Relaxed crystal structures

Sr2Y2O5 (P-3m1), relaxed in r2SCAN:
{"group": "P-3m1", "cell": {"a": 3.554, "c": 13.629}, "sites": [["Sr", "2d", "1/3", "2/3", 0.1112], ["Y", "2c", 0, 0, 0.3319], ["O", "1a", 0, 0, 0], ["O", "2d", "1/3", "2/3", 0.383], ["O", "2d", "1/3", "2/3", 0.7793]]}

Sr2Y2O5 (C2/m), relaxed in r2SCAN:
{"group": "C2/m", "cell": {"a": 12.353, "b": 3.468, "c": 8.48, "beta": 123.59}, "sites": [["Y", "4i", 0.2134, 0, 0.8015], ["Sr", "4i", 0.4142, 0, 0.6391], ["O", "4i", 0.2165, 0, 0.3054], ["O", "4i", 0.6401, 0, 0.8874], ["O", "2c", 0, 0, 0.5]]}

Sr2Y2O5 (Pbam), relaxed in r2SCAN:
{"group": "Pbam", "cell": {"a": 11.422, "b": 14.404, "c": 3.396}, "sites": [["Sr", "2a", 0, 0, 0], ["Sr", "2d", 0, 0.5, 0.5], ["Y", "4g", 0.9826, 0.2802, 0], ["Y", "4h", 0.2316, 0.1237, 0.5], ["Sr", "4g", 0.253, 0.3742, 0], ["O", "4h", 0.8417, 0.0192, 0.5], ["O", "4g", 0.3674, 0.0814, 0], ["O", "4h", 0.5883, 0.153, 0.5], ["O", "4g", 0.1091, 0.1598, 0], ["O", "4h", 0.8557, 0.2421, 0.5]]}

Sr2Y2O5 (P21/m), relaxed in r2SCAN:
{"group": "P2_1/m", "cell": {"a": 11.883, "b": 3.436, "c": 26.893, "beta": 91.04}, "sites": [["Y", "2e", 0.6126, 0.75, 0.0283], ["Y", "2e", 0.1203, 0.25, 0.1573], ["Y", "2e", 0.8984, 0.75, 0.213], ["Y", "2e", 0.1131, 0.75, 0.0297], ["Y", "2e", 0.6173, 0.25, 0.1577], ["Y", "2e", 0.3981, 0.75, 0.2185], ["Y", "2e", 0.4188, 0.25, 0.3489], ["Y", "2e", 0.92, 0.75, 0.3549], ["Sr", "2e", 0.3565, 0.75, 0.0931], ["Sr", "2e", 0.8541, 0.25, 0.0932], ["Sr", "2e", 0.6762, 0.25, 0.2799], ["Sr", "2e", 0.1524, 0.75, 0.2781], ["Sr", "2e", 0.1576, 0.25, 0.4107], ["Sr", "2e", 0.6551, 0.75, 0.409], ["Sr", "2e", 0.8855, 0.25, 0.4722], ["Sr", "2e", 0.3874, 0.75, 0.4701], ["O", "2e", 0.1846, 0.25, 0.0788], ["O", "2e", 0.6759, 0.75, 0.1076], ["O", "2e", 0.3389, 0.25, 0.2729], ["O", "2e", 0.8211, 0.75, 0.2874], ["O", "2e", 0.4821, 0.25, 0.0476], ["O", "2e", 0.9909, 0.75, 0.1366], ["O", "2e", 0.0312, 0.25, 0.2299], ["O", "2e", 0.7168, 0.25, 0.006], ["O", "2e", 0.2243, 0.75, 0.1848], ["O", "2e", 0.7939, 0.25, 0.1881], ["O", "2e", 0.923, 0.75, 0.0267], ["O", "2e", 0.4267, 0.25, 0.162], ["O", "2e", 0.5867, 0.75, 0.2151], ["O", "2e", 0.0429, 0.25, 0.3378], ["O", "2e", 0.538, 0.75, 0.3324], ["O", "2e", 0.8061, 0.25, 0.3867], ["O", "2e", 0.3061, 0.75, 0.381], ["O", "2e", 0.5173, 0.25, 0.4368], ["O", "2e", 0.0191, 0.75, 0.4394], ["O", "2e", 0.2528, 0.25, 0.4995]]}

Sr2Y2O5 (Pnma), relaxed in r2SCAN:
{"group": "Pnma", "cell": {"a": 6.171, "b": 16.002, "c": 6.17}, "sites": [["Sr", "8d", 0.4507, 0.1098, 0.018], ["Y", "4a", 0, 0, 0], ["Y", "4c", 0.9349, 0.25, 0.9493], ["O", "8d", 0.2942, 0.9743, 0.2058], ["O", "8d", 0.0471, 0.1392, 0.0995], ["O", "4c", 0.5856, 0.25, 0.8693]]}

Sr2Y2O5 (P21/m), relaxed in r2SCAN:
{"group": "P2_1/m", "cell": {"a": 12.128, "b": 3.401, "c": 6.746, "beta": 91.09}, "sites": [["Sr", "2e", 0.6307, 0.25, 0.3737], ["Sr", "2e", 0.1214, 0.75, 0.3884], ["Y", "2e", 0.8769, 0.75, 0.0962], ["Y", "2e", 0.396, 0.75, 0.1239], ["O", "2e", 0.4097, 0.25, 0.3452], ["O", "2e", 0.8014, 0.75, 0.3885], ["O", "2e", -0.0002, 0.25, 0.2018], ["O", "2e", 0.584, 0.75, 0.1042], ["O", "2e", 0.7896, 0.25, -0.0619]]}

Sr2Y2O5 (P21/m), relaxed in r2SCAN:
{"group": "P2_1/m", "cell": {"a": 12.032, "b": 3.438, "c": 20.746, "beta": 105.27}, "sites": [["Y", "2e", 0.6289, 0.75, 0.0354], ["Y", "2e", 0.2011, 0.25, 0.2206], ["Y", "2e", -0.0024, 0.75, 0.2937], ["Y", "2e", 0.1278, 0.75, 0.0408], ["Y", "2e", 0.6992, 0.25, 0.2031], ["Y", "2e", 0.5218, 0.75, 0.2846], ["Sr", "2e", 0.4046, 0.75, 0.1219], ["Sr", "2e", 0.9106, 0.25, 0.1289], ["Sr", "2e", 0.7929, 0.25, 0.3705], ["Sr", "2e", 0.3002, 0.75, 0.3821], ["Sr", "2e", 0.5909, 0.75, 0.4533], ["Sr", "2e", 0.1002, 0.25, 0.4549], ["O", "2e", 0.212, 0.25, 0.1128], ["O", "2e", 0.7435, 0.75, 0.1382], ["O", "2e", 0.5801, 0.25, 0.3527], ["O", "2e", 0.9537, 0.75, 0.3976], ["O", "2e", 0.5163, 0.25, 0.0635], ["O", "2e", 0.0652, 0.75, 0.1971], ["O", "2e", 0.1371, 0.25, 0.33], ["O", "2e", 0.7144, 0.25, -0.0014], ["O", "2e", 0.3211, 0.75, 0.2605], ["O", "2e", 0.8905, 0.25, 0.2509], ["O", "2e", 0.9385, 0.75, 0.0369], ["O", "2e", 0.5078, 0.25, 0.2046], ["O", "2e", 0.7044, 0.75, 0.2757], ["O", "2e", 0.4225, 0.25, 0.436], ["O", "2e", 0.7678, 0.25, 0.4927]]}

Sr2Y2O5 (P-1), relaxed in r2SCAN:
{"group": "P-1", "cell": {"a": 6.189, "b": 6.013, "c": 9.263, "alpha": 109.78, "beta": 101.04, "gamma": 100.59}, "sites": [["Sr", "1a", 0, 0, 0], ["Sr", "1f", 0.5, 0, 0.5], ["Sr", "2i", -0.0069, 0.1899, 0.3914], ["Y", "2i", 0.4715, 0.7835, 0.0938], ["Y", "2i", 0.5081, 0.4069, 0.2978], ["O", "2i", 0.3231, 0.3936, 0.0631], ["O", "2i", 0.7075, 0.1647, 0.1425], ["O", "2i", 0.2801, 0.031, 0.2441], ["O", "2i", 0.7068, 0.791, 0.3321], ["O", "2i", 0.283, 0.5806, 0.471]]}

Sr2Y2O5 (Pbam), relaxed in r2SCAN:
{"group": "Pbam", "cell": {"a": 11.587, "b": 14.265, "c": 3.379}, "sites": [["Y", "2a", 0, 0, 0], ["Y", "2d", 0, 0.5, 0.5], ["Y", "4g", 0.9794, 0.2795, 0], ["Sr", "4h", 0.2233, 0.123, 0.5], ["Sr", "4g", 0.2552, 0.3748, 0], ["O", "4h", 0.87, 0.0303, 0.5], ["O", "4g", 0.3863, 0.0588, 0], ["O", "4h", 0.5868, 0.1456, 0.5], ["O", "4g", 0.0768, 0.1498, 0], ["O", "4h", 0.8564, 0.2438, 0.5]]}

Sr2Y2O5 (P21/m), relaxed in r2SCAN:
{"group": "P2_1/m", "cell": {"a": 11.81, "b": 3.409, "c": 14.909, "beta": 112.71}, "sites": [["Y", "2e", 0.9139, 0.75, 0.0537], ["Y", "2e", 0.4204, 0.75, 0.0634], ["Y", "2e", 0.5586, 0.25, 0.3183], ["Y", "2e", 0.0622, 0.75, 0.3282], ["Sr", "2e", 0.744, 0.25, 0.1773], ["Sr", "2e", 0.2326, 0.75, 0.1837], ["Sr", "2e", 0.3583, 0.25, 0.4458], ["Sr", "2e", 0.8492, 0.75, 0.4314], ["O", "2e", 0.4086, 0.25, 0.1678], ["O", "2e", 0.9014, 0.75, 0.2001], ["O", "2e", 0.0636, 0.25, 0.0901], ["O", "2e", 0.784, 0.25, -0.0002], ["O", "2e", 0.6035, 0.75, 0.0486], ["O", "2e", 0.176, 0.25, 0.3025], ["O", "2e", 0.6594, 0.75, 0.2783], ["O", "2e", 0.9913, 0.25, 0.3976], ["O", "2e", 0.4715, 0.75, 0.3782], ["O", "2e", 0.7286, 0.25, 0.4778]]}

Sr2Y2O5 (Pnnm), relaxed in r2SCAN:
{"group": "Pnnm", "cell": {"a": 12.228, "b": 13.129, "c": 3.415}, "sites": [["Sr", "4g", 0.0399, 0.2572, 0], ["Sr", "4g", 0.2845, 0.3565, 0], ["Y", "2a", 0, 0, 0], ["Y", "2d", 0, 0.5, 0.5], ["Y", "4g", 0.2246, 0.6005, 0], ["O", "4g", 0.1081, 0.451, 0], ["O", "4g", 0.1868, 0.0184, 0], ["O", "4g", 0.3023, 0.7505, 0], ["O", "4g", 0.3984, 0.1498, 0], ["O", "4g", 0.4831, 0.3837, 0]]}
